Relaxed structures from a DFT study of these cases:
- an S vacancy with added 2 F near the interface of amorphous SiO2 on monolayer MoS2
- an S vacancy near the interface of amorphous SiO2 on monolayer MoS2

They can include metastable forms and reference structures, such as a clean host or a free molecule. Learned potentials proposed many of the starting structures, and made any amorphous part.

A periodic cell (F2H8Mo16O86S31Si41, charge -4), relaxed in r2SCAN+rVV10:
184
Lattice="12.6898 0 0 0 10.9897 0 0 0 22.2049" pbc="T T T"
S 2.284 2.579 1.119
S 0.639 5.327 1.212
S 3.923 5.31 1.193
S 8.639 2.513 1.337
S 7.056 5.24 1.321
S 10.222 5.243 1.346
S 2.282 8.048 1.315
S 5.484 8.033 1.3
S 11.78 8.033 1.333
S 5.381 2.434 1.377
S 11.889 2.445 1.398
S 8.636 8.024 1.366
S 0.679 10.823 1.381
S 3.878 10.808 1.357
S 7.06 10.778 1.357
S 10.221 10.771 1.373
Mo 2.277 4.396 2.623
Mo 5.426 4.346 2.828
Mo 0.693 7.095 2.848
Mo 3.884 7.101 2.822
Mo 7.066 1.605 2.914
Mo 10.2 1.605 2.922
Mo 0.977 1.659 2.913
Mo 3.605 1.66 2.896
Mo 8.632 4.337 2.9
Mo 11.843 4.358 2.853
Mo 7.032 7.079 2.877
Mo 10.228 7.083 2.9
Mo 5.494 9.824 2.888
Mo 11.78 9.83 2.917
Mo 2.281 9.853 2.89
Mo 8.631 9.854 2.92
S 3.794 5.199 4.324
S 5.341 2.51 4.402
S 11.93 2.511 4.411
S 0.79 5.193 4.357
S 7 5.24 4.421
S 10.253 5.242 4.437
S 2.298 7.995 4.404
S 5.442 7.977 4.426
S 3.881 10.756 4.434
S 8.629 2.536 4.494
S 8.62 7.988 4.45
S 11.825 7.975 4.46
S 0.706 10.753 4.474
S 7.034 10.765 4.465
S 10.22 10.76 4.472
F 2.303 2.042 4.564
H 11.107 1.293 6.379
H 4.29 10.204 6.477
H 11.374 6.65 6.827
O 10.976 1.417 7.327
O 4.567 9.699 7.263
H 10.103 8.345 7.638
F 2.149 1.14 7.653
O 10.839 4.07 7.73
O 10.966 6.737 7.7
O 9.56 9.15 7.683
O 0.525 2.913 7.872
Si 11.628 2.688 8.064
O 7.117 10.019 8.083
Si 5.54 10.215 8.408
Si 10.809 5.405 8.627
Si 8.353 9.21 8.727
Si 1.656 2.156 8.839
O 5.262 0.757 8.861
O 3.228 2.535 9.209
O 7.9 7.727 9.218
O 9.345 5.518 9.336
O 6.629 5.52 9.636
O 0.923 0.938 9.733
Si 4.627 1.97 9.698
O 11.36 2.365 9.664
O 5.71 3.175 9.731
O 11.989 5.331 9.729
O 5.279 9.233 9.678
Si 8.029 6.284 9.872
O 8.767 9.954 10.113
O 1.188 3.414 10.223
Si 12.196 1.212 10.428
Si 5.627 4.588 10.483
O 4.13 5.16 10.474
O 1.686 6.033 10.463
O 11.237 10.877 10.457
Si 0.585 4.82 10.592
O 3.657 7.66 10.991
Si 4.513 8.996 11.044
Si 9.735 10.82 11.024
O 9.111 1.339 11.163
Si 3.107 6.173 11.178
O 4.532 1.581 11.287
O 3.479 10.195 11.384
O 8.124 6.249 11.502
O 12.486 1.535 12.013
O 10.576 6.105 12.007
O 5.977 4.499 12.092
Si 3.784 0.543 12.241
O 9.156 3.782 12.208
O 0.167 4.984 12.215
O 5.631 8.93 12.239
Si 8.655 2.249 12.409
Si 9.169 5.41 12.384
O 7.035 2.22 12.534
O 9.756 10.189 12.541
O 0.801 10.112 12.572
O 2.405 1.182 12.78
O 2.994 5.908 12.797
O 12.617 7.631 12.787
Si 0.859 0.724 12.896
Si 11.949 6.152 12.851
Si 6.149 3.374 13.23
O 4.774 0.087 13.46
Si 0.735 8.812 13.522
Si 5.875 9.885 13.522
O 7.363 10.487 13.58
O 9.168 1.445 13.752
O 2.237 8.247 13.832
Si 8.933 10.811 13.793
O 4.744 2.874 13.88
O 8.914 5.69 13.95
Si 2.775 6.745 14.155
O 0.422 0.936 14.44
O 11.494 5.99 14.415
O 7.008 3.891 14.522
O 4.205 6.818 14.939
O 5.703 9.004 14.856
O 0.063 9.342 14.926
Si 10.009 6.097 15.06
O 1.661 6.077 15.15
O 9.449 10.169 15.171
Si 4.155 2.921 15.394
O 2.913 3.919 15.44
O 9.501 7.553 15.544
Si 0.304 10.809 15.597
Si 4.932 7.968 15.811
O 3.664 1.464 15.873
Si 6.872 3.69 16.124
Si 1.905 4.892 16.232
O 10.019 5.031 16.273
Si 9.327 8.987 16.266
O 5.294 3.482 16.408
O 1.692 10.77 16.423
O 11.835 0.335 16.563
O 3.798 8.777 16.633
O 7.679 2.376 16.651
O 0.606 4.012 16.687
O 7.497 4.95 16.936
O 6.021 7.4 16.886
Si 2.729 0.853 17.043
O 7.899 9.18 17.028
O 10.557 9.068 17.286
Si 9.019 4.983 17.543
O 2.551 5.483 17.601
O 9.703 1.143 17.785
O 1.938 2.032 17.799
Si 6.759 8.432 17.937
Si 11.277 0.878 17.973
Si 8.516 2.195 18.04
Si 0.716 3.074 18.037
O 3.644 0.035 18.08
Si 3.925 9.432 18.118
O 12.056 2.249 18.346
O 9.212 3.628 18.396
O 9.371 6.279 18.397
O 5.501 9.289 18.536
O 0.048 8.478 18.603
Si 11.255 9.125 18.744
O 2.793 8.716 19.009
O 11.446 10.71 19.094
O 7.484 1.702 19.169
Si 2.182 5.289 19.197
O 7.55 7.871 19.217
O 1.102 4.058 19.253
Si 9.01 7.264 19.634
Si 1.342 8.217 19.584
O 10.204 8.38 19.731
O 1.459 6.614 19.755
O 3.556 4.964 19.955
H 7.684 1.759 20.108
H 3.626 5.018 20.922
O 8.893 6.361 20.932
O 0.945 9.025 20.899
H 1.432 8.896 21.734
H 8.813 6.772 21.81

A periodic cell (F2H8Mo16O86S31Si41, charge -4), relaxed in r2SCAN+rVV10:
184
Lattice="12.6898 0 0 0 10.9897 0 0 0 22.2049" pbc="T T T"
S 5.715 8.191 1.28
S 11.964 8.177 1.346
S 4.063 0.006 1.399
S 7.27 0.012 1.354
S 10.416 0.01 1.38
S 5.704 2.719 1.357
S 8.855 2.727 1.433
S 12.025 2.71 1.433
S 7.229 5.42 1.418
S 10.457 5.418 1.43
S 2.482 8.18 1.361
S 8.851 8.214 1.377
S 0.876 10.966 1.407
S 2.488 2.705 1.514
S 1.002 5.393 1.547
S 3.952 5.385 1.528
Mo 7.252 7.296 2.916
Mo 10.422 7.283 2.942
Mo 0.854 7.351 2.94
Mo 4.158 7.376 2.904
Mo 2.455 9.977 2.919
Mo 5.72 9.995 2.866
Mo 11.954 9.992 2.914
Mo 8.83 10.069 2.922
Mo 0.865 1.774 3.007
Mo 7.242 1.823 2.971
Mo 10.443 1.82 2.99
Mo 4.193 1.896 2.97
Mo 5.673 4.494 2.988
Mo 12.009 4.532 3.028
Mo 8.837 4.554 2.983
Mo 2.463 4.358 3.228
F 2.505 1.751 4.35
S 4.137 10.909 4.38
S 8.835 2.722 4.538
S 7.24 5.481 4.517
S 10.413 5.482 4.542
S 4.134 5.583 4.509
S 2.506 8.181 4.469
S 5.717 8.229 4.485
S 8.825 8.22 4.472
S 11.967 8.209 4.517
S 0.838 10.856 4.472
S 7.235 10.944 4.476
S 10.413 10.942 4.489
S 5.668 2.744 4.625
S 12.048 2.725 4.614
S 0.839 5.591 4.563
F 2.475 3.791 5.211
H 4.436 10.278 6.289
H 10.928 0.956 6.451
H 10.932 6.368 6.646
O 4.482 9.835 7.174
O 10.988 1.202 7.391
O 10.853 6.569 7.604
H 10.063 8.291 7.568
O 10.848 3.917 7.71
O 9.599 9.116 7.786
O 0.565 2.697 7.883
Si 11.618 2.528 8.002
O 7.068 9.873 8.079
Si 5.492 10.12 8.351
Si 10.729 5.275 8.566
Si 8.321 9.102 8.736
O 3.075 2.147 8.909
O 5.297 0.628 8.986
Si 1.5 2.35 9.152
O 7.904 7.6 9.197
O 9.28 5.331 9.325
O 5.102 9.058 9.53
Si 4.507 1.86 9.615
O 11.394 2.296 9.647
O 5.449 3.163 9.574
O 6.549 5.425 9.591
O 11.933 5.271 9.678
O 0.916 0.942 9.793
Si 7.973 6.145 9.835
O 8.665 9.868 10.139
O 1.257 3.533 10.276
Si 12.115 1.092 10.436
Si 5.487 4.535 10.406
O 4.009 5.173 10.441
O 11.161 10.773 10.433
O 1.602 6.116 10.498
Si 0.503 4.924 10.611
Si 4.475 8.983 10.981
Si 9.654 10.735 11.024
O 3.618 7.655 11.149
O 9.073 1.273 11.154
O 4.296 1.666 11.227
Si 3.037 6.178 11.226
O 3.457 10.207 11.292
O 8.039 6.127 11.47
O 12.412 1.451 12.006
O 5.847 4.38 12.004
O 10.491 6.05 12.001
O 5.673 9.012 12.092
Si 3.702 0.535 12.199
O 9.103 3.71 12.213
O 0.08 4.971 12.21
Si 8.594 2.181 12.4
Si 9.089 5.337 12.383
O 6.968 2.149 12.495
O 9.706 10.132 12.548
O 0.731 10.04 12.579
O 2.317 1.107 12.796
O 2.888 5.825 12.821
O 12.51 7.594 12.795
Si 0.775 0.646 12.921
Si 11.842 6.122 12.873
Si 6.054 3.298 13.18
O 4.744 0.09 13.373
Si 5.839 9.878 13.449
Si 0.651 8.751 13.546
O 7.323 10.464 13.607
O 9.12 1.397 13.745
O 4.654 2.804 13.849
O 2.143 8.168 13.846
Si 8.897 10.763 13.81
O 8.835 5.639 13.945
Si 2.694 6.673 14.186
O 0.313 0.871 14.446
O 11.403 5.935 14.426
O 6.913 3.851 14.456
O 5.598 8.936 14.724
O 4.137 6.758 14.934
O 12.664 9.286 14.939
Si 9.914 6.046 15.074
O 1.593 6.017 15.198
O 9.428 10.121 15.178
Si 4.078 2.857 15.373
O 2.835 3.856 15.427
O 9.42 7.51 15.54
Si 0.22 10.751 15.62
Si 4.879 7.939 15.761
O 3.588 1.402 15.861
Si 6.804 3.643 16.066
Si 1.849 4.818 16.269
O 9.933 4.981 16.282
Si 9.283 8.942 16.281
O 5.231 3.42 16.364
O 1.626 10.71 16.403
O 11.766 0.28 16.591
O 7.629 2.33 16.566
O 3.763 8.771 16.579
O 0.536 3.954 16.709
O 5.988 7.394 16.82
O 7.413 4.902 16.887
Si 2.655 0.794 17.04
O 7.852 9.164 17.025
O 10.518 8.991 17.294
Si 8.918 4.926 17.547
O 2.522 5.372 17.636
O 9.618 1.091 17.764
O 1.851 1.965 17.791
Si 6.705 8.399 17.918
Si 11.187 0.828 17.995
Si 8.411 2.127 17.99
Si 0.637 3.012 18.061
Si 3.865 9.378 18.092
O 3.569 10.969 18.076
O 11.969 2.199 18.36
O 9.085 3.56 18.383
O 9.271 6.209 18.415
O 5.44 9.243 18.508
O 12.679 8.451 18.669
Si 11.185 9.069 18.776
O 2.738 8.62 18.942
O 7.33 1.61 19.055
O 11.338 10.661 19.114
Si 2.122 5.211 19.239
O 7.476 7.816 19.195
O 1.035 3.984 19.277
Si 1.31 8.158 19.611
O 1.389 6.548 19.74
Si 8.924 7.205 19.657
O 10.121 8.315 19.734
H 7.47 1.631 20.008
O 3.476 4.888 20.027
O 1.023 8.971 20.942
H 3.525 4.916 20.997
O 8.8 6.312 20.953
H 8.783 6.687 21.85
H 1.536 8.825 21.767

A periodic cell (F2H8Mo16O86S31Si41, charge -4), relaxed in r2SCAN+rVV10:
184
Lattice="12.6898 0 0 0 10.9897 0 0 0 22.2049" pbc="T T T"
S 0.688 0.222 1.448
S 8.602 3.028 1.414
S 3.853 5.739 1.434
S 10.209 0.249 1.452
S 7.013 0.254 1.46
S 11.837 3.009 1.507
S 0.669 5.732 1.498
S 6.974 5.705 1.493
S 10.172 5.779 1.456
S 2.28 8.508 1.517
S 5.421 8.457 1.473
S 8.591 8.489 1.452
S 11.763 8.509 1.473
S 3.854 0.351 1.615
S 5.329 2.926 1.62
S 2.288 2.997 1.632
Mo 7.105 2.084 3.022
Mo 10.164 2.107 2.98
Mo 8.611 4.841 3.026
Mo 11.698 4.884 3.037
Mo 0.651 7.599 3.025
Mo 7.018 7.554 3.022
Mo 10.168 7.594 3.026
Mo 5.478 10.266 3.033
Mo 8.602 10.317 3.003
Mo 11.817 10.331 3.033
Mo 0.689 1.941 3.063
Mo 5.388 4.841 3.078
Mo 2.343 4.928 3.065
Mo 3.864 7.513 3.055
Mo 2.238 10.323 3.08
Mo 3.746 2.114 3.311
F 1.481 3.473 4.327
S 10.192 0.268 4.534
S 11.734 2.977 4.53
S 3.909 0.108 4.643
S 7.041 0.247 4.564
S 5.572 2.996 4.628
S 8.64 3.013 4.59
S 7.019 5.738 4.595
S 0.642 5.814 4.559
S 10.162 5.788 4.607
S 5.446 8.448 4.585
S 2.258 8.465 4.598
S 8.59 8.505 4.576
S 11.765 8.511 4.586
S 0.707 0.222 4.697
S 3.868 5.72 4.708
F 3.197 2.445 5.291
H 10.832 0.915 6.454
H 10.79 6.305 6.631
H 4.834 8.987 6.596
O 11.014 1.131 7.393
O 4.667 9.179 7.542
O 10.919 6.491 7.595
H 10.25 8.167 7.644
O 10.9 3.842 7.702
O 0.597 2.623 7.849
O 9.762 8.99 7.824
Si 11.654 2.448 7.999
O 7.255 9.81 8.074
Si 5.692 9.975 8.459
O 5.283 0.55 8.639
Si 10.793 5.199 8.557
Si 8.47 8.984 8.75
O 3.125 2.113 8.832
Si 1.556 2.289 9.104
O 7.977 7.488 9.17
O 9.343 5.22 9.314
Si 4.566 1.719 9.454
O 5.555 2.992 9.514
O 6.609 5.306 9.541
O 11.454 2.22 9.646
O 12.005 5.22 9.657
O 0.991 0.884 9.771
Si 8.03 6.03 9.81
O 5.586 9.333 9.958
O 1.318 3.472 10.23
O 8.808 9.704 10.177
Si 5.558 4.374 10.327
Si 12.198 1.03 10.434
O 4.05 4.942 10.357
O 1.699 6.05 10.429
O 11.273 10.69 10.462
Si 0.589 4.871 10.572
O 3.871 7.479 10.742
O 4.382 1.366 11.041
Si 3.174 6.083 11.072
Si 4.613 8.835 11.106
Si 9.767 10.614 11.05
O 9.163 1.145 11.151
O 8.096 6 11.445
O 3.461 9.939 11.414
O 5.921 4.253 11.926
O 12.505 1.418 11.996
O 10.559 5.925 11.97
Si 3.771 0.367 12.134
O 9.164 3.588 12.206
O 0.19 4.934 12.177
O 7.024 2.02 12.426
Si 8.65 2.056 12.379
Si 9.155 5.218 12.358
O 5.532 8.643 12.442
O 0.769 9.992 12.531
O 9.801 10.028 12.582
O 2.416 1.023 12.722
O 3.09 5.872 12.697
O 12.552 7.54 12.736
Si 11.912 6.056 12.834
Si 0.868 0.59 12.889
Si 6.127 3.181 13.106
O 4.85 0.02 13.31
Si 0.704 8.692 13.481
Si 5.844 9.753 13.582
O 7.372 10.252 13.577
O 9.119 1.271 13.744
O 4.721 2.697 13.759
O 2.208 8.128 13.761
Si 8.928 10.633 13.815
O 8.911 5.541 13.918
Si 2.813 6.653 14.086
O 0.442 0.802 14.429
O 6.987 3.734 14.38
O 11.478 5.884 14.392
O 4.225 6.771 14.89
O 0.046 9.209 14.889
O 1.703 5.923 15.041
Si 9.986 5.972 15.041
O 5.564 9.072 15.011
O 9.438 10.035 15.21
Si 4.149 2.748 15.283
O 2.902 3.741 15.317
O 9.466 7.427 15.509
Si 0.314 10.661 15.583
O 3.675 1.291 15.781
Si 4.887 7.88 15.87
Si 6.87 3.553 15.993
Si 1.929 4.734 16.132
O 5.293 3.332 16.276
O 10.015 4.912 16.254
Si 9.325 8.836 16.295
O 1.719 10.597 16.369
O 7.688 2.249 16.525
O 11.853 0.176 16.554
O 0.618 3.876 16.597
O 7.477 4.825 16.795
O 3.708 8.534 16.758
O 6.021 7.294 16.883
Si 2.751 0.697 16.973
O 7.913 9.033 17.08
O 10.581 8.889 17.282
Si 8.966 4.87 17.492
O 2.603 5.31 17.489
O 9.71 1.054 17.695
O 1.943 1.888 17.691
Si 11.268 0.752 17.944
Si 8.485 2.064 17.941
Si 0.731 2.938 17.953
Si 6.752 8.295 17.977
O 3.672 10.899 18.022
Si 3.903 9.303 18.185
O 12.072 2.119 18.287
O 9.125 3.511 18.342
O 9.28 6.176 18.34
O 5.49 9.158 18.558
O 0.054 8.4 18.66
Si 11.239 8.991 18.765
O 7.43 1.516 19.019
Si 2.224 5.152 19.093
O 11.374 10.593 19.079
O 1.144 3.92 19.157
O 2.772 8.703 19.15
O 7.514 7.718 19.266
O 1.498 6.478 19.619
Si 8.984 7.104 19.659
Si 1.333 8.086 19.651
O 10.188 8.215 19.727
O 3.596 4.837 19.86
H 7.593 1.539 19.967
H 3.654 4.909 20.825
O 8.849 6.185 20.928
O 0.887 8.723 21.028
H 9.375 6.167 21.76
H 1.4 8.669 21.869

A periodic cell (F2H8Mo16O86S31Si41, charge -4), relaxed in r2SCAN+rVV10:
184
Lattice="12.6898 0 0 0 10.9897 0 0 0 22.2049" pbc="T T T"
S 8.604 2.646 1.324
S 11.758 2.648 1.269
S 2.301 2.666 1.326
S 7.04 5.381 1.346
S 0.672 10.849 1.288
S 3.904 10.844 1.281
S 10.216 10.867 1.34
S 5.38 2.624 1.378
S 0.738 5.36 1.353
S 3.847 5.385 1.362
S 10.233 5.376 1.374
S 2.272 8.124 1.392
S 5.464 8.136 1.352
S 8.632 8.127 1.374
S 11.806 8.095 1.374
S 7.035 10.88 1.354
Mo 0.675 1.727 2.748
Mo 3.748 1.581 2.874
Mo 7.036 1.723 2.886
Mo 10.203 1.726 2.864
Mo 11.824 4.435 2.892
Mo 2.308 4.465 2.944
Mo 5.456 4.513 2.911
Mo 8.625 4.464 2.906
Mo 0.691 7.153 2.934
Mo 3.883 7.227 2.912
Mo 7.041 7.201 2.916
Mo 10.22 7.204 2.93
Mo 2.314 10.012 2.88
Mo 5.44 9.96 2.912
Mo 8.631 9.97 2.91
Mo 11.81 9.956 2.887
S 5.379 2.603 4.391
S 11.887 2.603 4.407
F 2.71 2.974 4.388
S 2.279 8.16 4.445
S 10.235 10.893 4.432
S 0.724 10.969 4.419
S 8.628 2.631 4.451
S 0.7 5.314 4.513
S 3.881 5.421 4.469
S 7.051 5.377 4.479
S 10.235 5.355 4.459
S 5.465 8.138 4.473
S 8.624 8.133 4.474
S 11.815 8.132 4.48
S 3.83 10.873 4.528
S 7.035 10.897 4.456
H 11.058 1.196 6.397
H 4.254 10.176 6.529
H 11.323 6.586 6.797
O 10.948 1.37 7.339
O 4.528 9.664 7.313
F 2.128 1.117 7.612
H 10.104 8.325 7.624
O 10.815 4.03 7.715
O 10.946 6.696 7.681
O 9.569 9.135 7.683
O 0.503 2.878 7.848
Si 11.608 2.651 8.05
O 7.108 9.976 8.062
Si 5.54 10.18 8.425
Si 10.793 5.365 8.612
Si 8.352 9.183 8.716
Si 1.643 2.127 8.809
O 5.275 0.726 8.873
O 3.221 2.493 9.173
O 7.915 7.697 9.21
O 9.336 5.475 9.334
O 6.62 5.502 9.625
O 0.914 0.907 9.705
Si 4.618 1.946 9.685
O 11.354 2.339 9.656
O 5.695 3.156 9.71
O 11.979 5.295 9.709
O 5.316 9.21 9.712
Si 8.025 6.254 9.866
O 8.75 9.939 10.1
O 1.188 3.386 10.192
Si 12.19 1.18 10.409
O 1.673 6.006 10.445
O 11.229 10.846 10.443
Si 5.615 4.567 10.465
O 4.12 5.144 10.455
Si 0.577 4.787 10.569
O 3.634 7.644 10.97
Si 9.727 10.795 11.011
Si 4.508 8.968 11.054
O 9.11 1.316 11.154
Si 3.094 6.152 11.159
O 4.51 1.577 11.277
O 3.482 10.178 11.374
O 8.119 6.218 11.497
O 12.487 1.505 11.991
O 10.572 6.076 11.996
O 5.964 4.473 12.074
Si 3.779 0.528 12.232
O 9.151 3.754 12.206
O 0.161 4.945 12.193
O 5.596 8.878 12.274
Si 8.649 2.222 12.4
Si 9.166 5.382 12.378
O 7.028 2.193 12.517
O 9.745 10.161 12.528
O 0.796 10.078 12.556
O 2.397 1.151 12.781
O 2.986 5.885 12.779
Si 11.949 6.115 12.835
O 12.621 7.593 12.77
Si 0.851 0.691 12.883
Si 6.142 3.349 13.211
O 4.777 0.077 13.446
Si 0.732 8.778 13.506
Si 5.859 9.861 13.533
O 7.355 10.444 13.578
O 9.155 1.413 13.744
O 2.235 8.22 13.822
Si 8.924 10.778 13.783
O 4.74 2.848 13.867
O 8.917 5.663 13.945
Si 2.776 6.719 14.14
O 0.396 0.9 14.421
O 11.498 5.957 14.401
O 7.002 3.872 14.501
O 4.211 6.793 14.915
O 5.67 9.013 14.886
O 0.053 9.304 14.908
O 1.669 6.048 15.143
Si 10.015 6.069 15.052
O 9.45 10.14 15.161
Si 4.157 2.892 15.381
O 2.904 3.877 15.422
O 9.51 7.527 15.536
Si 0.301 10.771 15.578
Si 4.919 7.937 15.813
O 3.682 1.432 15.868
Si 6.871 3.671 16.102
Si 1.908 4.857 16.218
O 10.028 5.01 16.271
Si 9.327 8.959 16.258
O 5.293 3.468 16.391
O 1.705 10.731 16.375
O 11.849 0.291 16.564
O 7.675 2.352 16.624
O 3.768 8.706 16.65
O 0.603 3.986 16.675
O 7.501 4.927 16.917
O 6.019 7.368 16.875
Si 2.729 0.812 17.017
O 7.896 9.149 17.015
O 10.552 9.04 17.284
Si 9.019 4.955 17.535
O 2.565 5.434 17.588
O 9.701 1.115 17.75
O 1.922 1.985 17.768
Si 6.754 8.403 17.924
Si 11.271 0.847 17.96
Si 8.511 2.163 18.012
Si 0.711 3.037 18.017
Si 3.911 9.389 18.121
O 3.63 10.981 18.065
O 12.046 2.222 18.329
O 9.204 3.593 18.379
O 9.364 6.243 18.404
O 5.494 9.256 18.522
O 0.044 8.465 18.611
Si 11.247 9.102 18.745
O 2.786 8.689 19.032
O 7.479 1.659 19.136
O 11.427 10.688 19.093
O 1.11 4.008 19.239
Si 2.181 5.246 19.181
O 7.545 7.845 19.206
Si 9.002 7.238 19.633
Si 1.333 8.175 19.59
O 1.442 6.568 19.721
O 10.197 8.351 19.729
O 3.549 4.936 19.959
H 7.676 1.71 20.075
H 3.589 4.963 20.928
O 8.875 6.347 20.938
O 0.938 8.941 20.928
H 8.807 6.755 21.817
H 1.432 8.798 21.759

A periodic cell (F2H8Mo16O86S31Si41, charge -3, net moment 1 μB), relaxed in r2SCAN+rVV10:
184
Lattice="12.6898 0 0 0 10.9897 0 0 0 22.2049" pbc="T T T"
S 10.095 2.512 1.3
S 11.699 5.262 1.334
S 11.735 10.677 1.324
S 0.644 2.489 1.358
S 3.804 2.478 1.366
S 6.96 2.495 1.356
S 2.216 5.199 1.373
S 5.397 5.236 1.361
S 8.537 5.231 1.402
S 0.616 7.948 1.423
S 3.806 7.953 1.376
S 6.979 7.969 1.385
S 10.14 7.976 1.417
S 2.237 10.698 1.354
S 5.388 10.706 1.377
S 8.565 10.719 1.367
Mo 11.667 1.559 2.789
Mo 2.252 1.484 2.893
Mo 5.394 1.569 2.914
Mo 8.55 1.578 2.895
Mo 3.85 4.318 2.931
Mo 6.961 4.318 2.94
Mo 10.145 4.323 2.924
Mo 0.523 4.362 2.89
Mo 2.224 7.037 2.933
Mo 5.394 7.048 2.94
Mo 0.647 9.815 2.932
Mo 3.781 9.782 2.93
Mo 6.988 9.804 2.928
Mo 10.152 9.818 2.929
Mo 11.703 7.028 2.956
Mo 8.55 7.06 2.957
F 0.994 2.635 4.138
S 10.179 2.469 4.431
S 2.182 5.18 4.445
S 11.761 10.805 4.447
S 3.798 2.463 4.453
S 6.982 2.475 4.478
S 5.395 5.231 4.508
S 8.559 5.216 4.5
S 11.708 5.193 4.53
S 0.629 7.966 4.486
S 3.796 7.955 4.494
S 6.97 7.984 4.503
S 10.143 7.989 4.506
S 2.207 10.722 4.508
S 5.386 10.725 4.452
S 8.571 10.748 4.472
F 12.41 2.546 6.225
H 5.216 9.962 6.49
H 11.684 6.289 6.767
H 11.633 0.579 7.023
O 5.267 9.589 7.385
H 10.774 8.206 7.649
O 11.519 6.543 7.689
O 10.282 9.047 7.69
O 11.691 0.986 7.894
Si 12.331 2.521 7.863
O 11.404 3.907 7.877
O 1.32 2.785 7.973
O 7.853 9.989 8.058
Si 6.298 10.2 8.447
Si 11.378 5.256 8.7
Si 9.078 9.168 8.735
O 5.978 0.773 8.759
O 3.777 2.274 8.957
O 8.586 7.705 9.249
Si 2.195 2.454 9.266
O 9.933 5.427 9.445
O 6.182 3.239 9.545
Si 5.229 1.938 9.568
O 7.205 5.559 9.61
O 12.2 2.467 9.694
O 12.6 5.335 9.779
O 6.097 9.361 9.815
O 1.674 1.037 9.926
Si 8.632 6.257 9.913
O 9.484 9.947 10.095
O 2.005 3.642 10.396
Si 6.153 4.614 10.374
O 4.65 5.19 10.368
Si 0.142 1.249 10.485
O 2.254 6.215 10.515
O 11.934 10.885 10.543
Si 1.182 4.998 10.692
O 4.351 7.709 10.836
Si 10.407 10.834 11.034
O 9.768 1.35 11.148
Si 3.735 6.27 11.128
Si 5.185 9.035 11.074
O 5.107 1.616 11.163
O 4.118 10.217 11.364
O 8.686 6.224 11.546
O 6.488 4.465 11.97
O 0.417 1.612 12.079
O 11.165 6.155 12.056
Si 4.41 0.592 12.184
O 9.785 3.795 12.22
O 0.782 5.101 12.297
Si 9.277 2.263 12.382
Si 9.77 5.418 12.416
O 6.181 8.882 12.357
O 7.648 2.241 12.453
O 1.431 10.188 12.581
O 10.38 10.204 12.552
O 3.05 1.25 12.736
O 3.702 6.023 12.75
O 0.5 7.727 12.809
Si 1.508 0.795 12.919
Si 12.523 6.256 12.919
Si 6.72 3.377 13.127
O 5.426 0.168 13.39
Si 1.354 8.888 13.522
Si 6.477 9.932 13.553
O 7.977 10.492 13.554
O 9.754 1.466 13.74
O 5.325 2.862 13.791
O 2.862 8.319 13.79
Si 9.54 10.832 13.786
O 9.526 5.679 13.987
Si 3.424 6.83 14.119
O 7.554 3.962 14.402
O 1.152 0.995 14.484
O 12.082 6.099 14.481
O 4.828 6.924 14.948
O 6.281 9.159 14.949
O 0.705 9.402 14.938
O 2.289 6.133 15.069
Si 10.584 6.139 15.107
O 10.038 10.202 15.177
Si 4.736 2.934 15.303
O 3.518 3.965 15.344
O 10.018 7.582 15.571
Si 0.937 10.861 15.619
O 4.207 1.495 15.803
Si 5.531 8.062 15.855
Si 7.454 3.736 16.002
Si 2.514 4.935 16.141
O 5.888 3.475 16.315
O 10.614 5.082 16.328
Si 9.927 9.03 16.276
O 12.413 0.391 16.512
O 8.297 2.427 16.487
O 2.273 10.806 16.528
O 1.207 4.066 16.596
O 4.383 8.833 16.695
O 8.055 4.994 16.836
O 6.625 7.495 16.927
Si 3.324 0.932 17.036
O 8.532 9.263 17.095
O 11.206 9.078 17.244
Si 9.538 5.013 17.537
O 3.158 5.523 17.514
O 10.279 1.2 17.704
O 2.544 2.131 17.774
Si 11.85 0.946 17.913
Si 9.05 2.21 17.923
Si 1.292 3.152 17.962
Si 7.37 8.518 17.975
O 4.304 0.168 18.062
Si 4.539 9.555 18.142
O 12.636 2.32 18.272
O 9.668 3.645 18.382
O 9.85 6.301 18.42
O 6.128 9.426 18.55
O 0.672 8.568 18.659
Si 11.865 9.19 18.716
H 7.41 0.998 18.922
O 12.016 10.784 19.046
O 8.038 1.709 19.068
Si 2.781 5.341 19.104
O 3.398 8.902 19.063
O 1.649 4.159 19.172
O 8.129 7.958 19.277
Si 9.596 7.33 19.643
Si 1.987 8.296 19.613
O 2.129 6.688 19.688
O 10.808 8.432 19.69
O 4.148 4.947 19.854
H 4.199 4.961 20.816
O 9.543 6.483 20.984
O 1.745 9.011 21.015
H 1.26 8.585 21.747
H 9.748 6.917 21.831
